Relaxed structures from a DFT study of Al on Zn's site next to Sn on Zn's site in ZnO (P63mc)

They can include metastable forms, forms that only their symmetry keeps from distorting, and reference structures, such as a clean host or a free molecule. Many lattices were held, and may come from another functional. Learned potentials proposed many of the starting structures, and made any amorphous part.

A supercell with the defect (1 Al, 70 O, 1 Sn and 68 Zn atoms, charge +1), relaxed in r2SCAN:
140
Lattice="0 11.2078 -5.2115 8.0885 -8.4059 -5.2115 -8.0885 -8.4059 -5.2115" pbc="T T T"
O -0.019 -9.372 -13.669
O 0.007 -3.754 -13.66
Zn -3.213 -1.882 -13.128
Zn 0.005 -7.456 -13.023
Zn -1.606 -4.682 -13.029
Zn 1.625 -4.681 -13.033
Zn -0.004 -1.898 -12.999
Zn 3.256 -1.88 -12.997
O -3.234 -7.453 -11.051
O -0.013 -7.474 -11.05
O 3.235 -7.498 -11.079
O 1.619 -4.69 -11.056
O -1.626 -4.643 -11.053
O -3.324 -1.798 -11.114
O -4.834 0.826 -11.117
O -0.007 -13.115 -11.047
O -1.64 -10.277 -11.045
O -0.02 -1.885 -11.028
O 3.249 -1.882 -11.023
O -1.635 0.921 -11.037
O 1.611 0.924 -11.044
O 4.862 0.922 -11.042
O 1.513 -10.329 -10.785
Al -4.746 -0.869 -10.578
Zn 0 -14.986 -10.423
Zn -1.609 -12.148 -10.428
Zn 1.622 -6.556 -10.421
Zn -1.622 -6.515 -10.419
Zn 0.015 -3.755 -10.406
Zn 3.225 -3.751 -10.401
Zn -3.233 -3.714 -10.441
Zn -1.611 -0.935 -10.408
Zn 1.617 -0.944 -10.425
Zn 4.867 -0.943 -10.414
Zn -6.452 1.855 -10.442
Zn -3.227 1.879 -10.419
Zn -0.003 1.866 -10.431
Zn 3.232 1.853 -10.43
Zn 6.478 1.856 -10.427
Zn 1.595 -12.243 -10.324
Zn -0.099 -9.299 -10.322
O -4.497 -0.723 -8.846
O -3.226 -9.322 -8.456
O 4.84 -6.555 -8.451
O -4.855 -6.527 -8.453
O -6.51 -3.748 -8.456
O -3.249 -3.703 -8.466
O -6.45 1.845 -8.468
O -3.197 1.928 -8.453
O 0.011 1.886 -8.45
O 4.867 4.654 -8.455
O 1.619 -12.176 -8.367
O -1.594 -12.144 -8.447
O -0.032 -9.314 -8.365
O 3.23 -9.344 -8.405
O -1.62 -6.513 -8.443
O 1.616 -6.548 -8.446
O 6.454 -3.75 -8.438
O 0.004 -3.743 -8.435
O 3.226 -3.746 -8.424
O -1.554 -0.926 -8.444
O 1.634 -0.929 -8.445
O 4.852 -0.93 -8.439
O 3.242 1.87 -8.449
O 6.485 1.857 -8.448
O -4.856 4.67 -8.446
O -1.612 4.696 -8.444
O 1.626 4.691 -8.408
Zn -4.853 -10.244 -7.92
Zn -1.638 -10.286 -7.8
Zn 1.595 -10.284 -7.819
Zn 4.851 -10.28 -7.806
Zn -3.23 -7.456 -7.825
Zn 3.227 -7.474 -7.793
Zn -0.008 -7.438 -7.778
Zn -4.835 -4.682 -7.811
Zn 1.609 -4.687 -7.801
Zn 4.838 -4.696 -7.814
Zn -1.627 -4.646 -7.818
Zn 0.04 -1.878 -7.808
Zn 3.238 -1.872 -7.818
Zn 6.426 -1.894 -7.804
Zn -3.175 -1.835 -7.835
Zn -1.602 0.946 -7.83
Zn 1.618 0.939 -7.83
Zn 4.854 0.94 -7.817
Zn -4.793 0.978 -7.836
Zn -0.007 3.746 -7.829
Zn 3.245 3.729 -7.835
Zn -3.227 3.778 -7.802
Zn -1.617 6.554 -7.817
Zn 1.64 6.554 -7.847
Sn -6.312 -1.782 -7.707
O 6.473 -7.493 -5.855
O -3.264 -1.844 -5.866
O 0.023 9.335 -5.852
O -6.453 -7.497 -5.848
O -3.247 -7.482 -5.849
O -0.013 -7.46 -5.806
O 3.225 -7.475 -5.819
O -4.866 -4.669 -5.839
O -1.639 -4.656 -5.839
O 1.603 -4.678 -5.821
O 4.855 -4.678 -5.831
O -0.011 -1.872 -5.829
O 3.221 -1.858 -5.835
O -1.616 0.949 -5.85
O 1.616 0.958 -5.849
O -3.236 3.739 -5.826
O 0.02 3.78 -5.841
O 3.244 3.761 -5.848
O -1.575 6.54 -5.833
O 1.826 6.659 -5.779
Zn 0.028 7.481 -5.25
Zn 4.858 -6.555 -5.229
Zn -4.851 -6.538 -5.207
Zn -1.638 -6.525 -5.209
Zn 1.612 -6.543 -5.185
Zn -3.25 -3.712 -5.216
Zn -0.014 -3.74 -5.201
Zn 3.228 -3.735 -5.247
Zn -1.629 -0.921 -5.229
Zn 1.598 -0.91 -5.237
Zn 4.836 -0.916 -5.227
Zn -3.242 1.864 -5.218
Zn -0.001 1.891 -5.228
Zn 3.234 1.882 -5.221
Zn -1.622 4.669 -5.204
Zn 1.638 4.686 -5.245
Zn -4.869 -0.935 -5.147
O 3.25 -3.727 -3.252
O -1.629 -0.947 -3.25
O 1.609 -0.916 -3.25
O -3.237 -3.736 -3.237
O 0.019 -3.735 -3.209
O -0.011 1.856 -3.249
Zn -0.005 -1.853 -2.629
Zn -1.627 0.918 -2.624
Zn 1.613 0.948 -2.616
Zn -0.046 3.697 -2.594

A supercell with the defect (70 O, 1 Sn and 69 Zn atoms, charge +2), relaxed in r2SCAN:
140
Lattice="0 11.2078 -5.2115 8.0885 -8.4059 -5.2115 -8.0885 -8.4059 -5.2115" pbc="T T T"
O 0.001 -3.758 -13.676
O 0.001 -9.342 -13.62
Zn 0.006 -7.456 -13.047
Zn -1.617 -4.682 -13.038
Zn 1.633 -4.681 -13.04
Zn -3.315 -1.945 -13.022
Zn 0.078 -1.946 -13.022
Zn 3.255 -1.876 -13.024
O -3.24 -7.447 -11.054
O 0.005 -7.448 -11.054
O -1.618 -4.655 -11.062
O 1.621 -4.656 -11.064
O -3.232 -1.857 -11.069
O -0.003 -1.856 -11.068
O -4.836 0.929 -11.063
O -1.617 0.934 -11.101
O 1.601 0.93 -11.063
O 0.02 -13.089 -11.048
O -1.618 -10.271 -10.95
O 1.64 -10.28 -11.048
O 3.242 -7.47 -11.05
O 3.234 -1.859 -11.048
O 4.847 0.925 -11.045
Zn -1.618 -12.198 -10.546
Zn 0.05 -9.309 -10.543
Zn 0.008 -14.97 -10.446
Zn 1.64 -12.151 -10.437
Zn -1.617 -6.518 -10.442
Zn 1.638 -6.519 -10.439
Zn -3.241 -3.742 -10.429
Zn 0.005 -3.741 -10.429
Zn 3.238 -3.729 -10.428
Zn -1.618 -1.009 -10.379
Zn -4.858 -0.939 -10.412
Zn 1.623 -0.939 -10.412
Zn 4.854 -0.937 -10.402
Zn -6.476 1.864 -10.424
Zn -3.296 1.907 -10.372
Zn 0.062 1.908 -10.374
Zn 3.24 1.864 -10.425
Zn 6.471 1.86 -10.432
O -1.617 -12.161 -8.459
O 1.614 -12.139 -8.452
O -3.251 -9.331 -8.458
O 0.016 -9.33 -8.457
O 3.251 -9.33 -8.453
O -4.868 -6.53 -8.461
O -1.618 -6.548 -8.459
O 1.633 -6.53 -8.461
O -3.232 -3.734 -8.457
O -0.003 -3.734 -8.457
O -6.456 1.861 -8.452
O 3.22 1.861 -8.452
O 6.471 1.863 -8.451
O 4.852 4.648 -8.464
O 4.856 -6.536 -8.442
O -6.467 -3.731 -8.448
O 3.232 -3.731 -8.448
O 6.471 -3.727 -8.401
O -4.84 -0.931 -8.446
O -1.617 -0.924 -8.446
O 1.605 -0.932 -8.446
O 4.853 -0.936 -8.408
O -3.224 1.871 -8.438
O -0.011 1.871 -8.439
O -4.845 4.669 -8.446
O -1.617 4.674 -8.437
O 1.609 4.669 -8.446
Sn -1.617 -10.275 -7.879
Zn -4.955 -10.305 -7.804
Zn 1.721 -10.302 -7.804
Zn 4.868 -10.279 -7.812
Zn 3.247 -7.464 -7.818
Zn -3.262 -7.367 -7.804
Zn 0.025 -7.367 -7.804
Zn -4.853 -4.654 -7.824
Zn -1.616 -4.654 -7.822
Zn 1.617 -4.654 -7.823
Zn 4.839 -4.675 -7.833
Zn -6.451 -1.87 -7.828
Zn -3.233 -1.873 -7.807
Zn -0.002 -1.873 -7.806
Zn 3.217 -1.871 -7.829
Zn 6.471 -1.862 -7.801
Zn -4.846 0.931 -7.807
Zn -1.619 0.933 -7.788
Zn 1.611 0.931 -7.809
Zn 4.848 0.951 -7.834
Zn -3.228 3.745 -7.791
Zn -0.007 3.743 -7.793
Zn 3.219 3.725 -7.828
Zn -1.617 6.54 -7.795
Zn 1.597 6.531 -7.81
O -3.223 -7.48 -5.851
O -0.012 -7.48 -5.851
O -1.618 -4.68 -5.851
O 3.233 3.749 -5.853
O -6.452 -7.482 -5.844
O 3.217 -7.482 -5.844
O 6.471 -7.479 -5.844
O -4.839 -4.676 -5.846
O 1.604 -4.676 -5.846
O 4.834 -4.683 -5.837
O -3.226 -1.875 -5.84
O -0.009 -1.875 -5.84
O 3.213 -1.873 -5.837
O -1.617 0.932 -5.827
O 1.611 0.937 -5.839
O -3.23 3.741 -5.823
O -0.005 3.741 -5.823
O -1.618 6.538 -5.816
O 1.619 6.547 -5.837
O 0.006 9.331 -5.834
Zn 4.802 -0.903 -5.331
Zn 4.846 -6.564 -5.233
Zn -4.852 -6.532 -5.207
Zn -1.617 -6.526 -5.189
Zn 1.617 -6.532 -5.207
Zn -3.225 -3.74 -5.206
Zn -0.011 -3.74 -5.207
Zn 3.214 -3.745 -5.227
Zn -4.826 -0.929 -5.22
Zn -1.617 -0.935 -5.203
Zn 1.59 -0.928 -5.221
Zn -3.231 1.872 -5.206
Zn -0.004 1.873 -5.206
Zn 3.215 1.888 -5.228
Zn -1.617 4.674 -5.181
Zn 1.615 4.676 -5.216
Zn -0.002 7.468 -5.191
O -3.232 -3.736 -3.231
O -0.003 -3.735 -3.232
O 3.239 -3.734 -3.241
O -1.618 -0.933 -3.23
O 1.603 -0.925 -3.242
O -0.002 1.87 -3.23
Zn -0.017 -1.873 -2.601
Zn -1.617 0.933 -2.612
Zn 1.606 0.942 -2.608
Zn 0.014 3.732 -2.62
